Relaxed crystal structures

EuZnCl4 (I41/a), relaxed in r2SCAN+rVV10:
{"group": "I4_1/a", "origin": 2, "cell": {"a": 6.442, "c": 14.128}, "sites": [["Eu", "4a", 0, 0.25, 0.125], ["Zn", "4b", 0, 0.25, 0.625], ["Cl", "16f", 0.1593, 0.0092, 0.2924]]}

LiAlCl4 (I41/a), relaxed in r2SCAN+rVV10:
{"group": "I4_1/a", "origin": 2, "cell": {"a": 5.284, "c": 20.782}, "sites": [["Li", "4a", 0, 0.25, 0.125], ["Al", "4b", 0, 0.25, 0.625], ["Cl", "16f", 0.2281, -0.0137, 0.3137]]}

BaBeCl4 (I41/a), relaxed in r2SCAN:
{"group": "I4_1/a", "origin": 2, "cell": {"a": 6.366, "c": 15.183}, "sites": [["Ba", "4a", 0, 0.25, 0.125], ["Be", "4b", 0, 0.25, 0.625], ["Cl", "16f", 0.1187, -0.011, 0.3006]]}

GaAlCl4 (I41/a), relaxed in r2SCAN+rVV10:
{"group": "I4_1/a", "origin": 2, "cell": {"a": 6.43, "c": 15.05}, "sites": [["Ga", "4a", 0, 0.25, 0.125], ["Al", "4b", 0, 0.25, 0.625], ["Cl", "16f", 0.1385, -0.0063, 0.2966]]}

Li4PCl (I41/a), relaxed in r2SCAN+rVV10:
{"group": "I4_1/a", "origin": 2, "cell": {"a": 5.928, "c": 11.947}, "sites": [["P", "4a", 0, 0.25, 0.125], ["Cl", "4b", 0, 0.25, 0.625], ["Li", "16f", 0.2003, 0.043, 0.2753]]}

Li4PCl (I41/a), relaxed in r2SCAN:
{"group": "I4_1/a", "origin": 2, "cell": {"a": 5.961, "c": 11.99}, "sites": [["P", "4a", 0, 0.25, 0.125], ["Cl", "4b", 0, 0.25, 0.625], ["Li", "16f", 0.1963, 0.0462, 0.2775]]}

Li4SbBr (I41/a), relaxed in r2SCAN+rVV10:
{"group": "I4_1/a", "origin": 2, "cell": {"a": 6.459, "c": 13.35}, "sites": [["Sb", "4a", 0, 0.25, 0.125], ["Br", "4b", 0, 0.25, 0.625], ["Li", "16f", 0.1823, 0.0459, 0.2825]]}
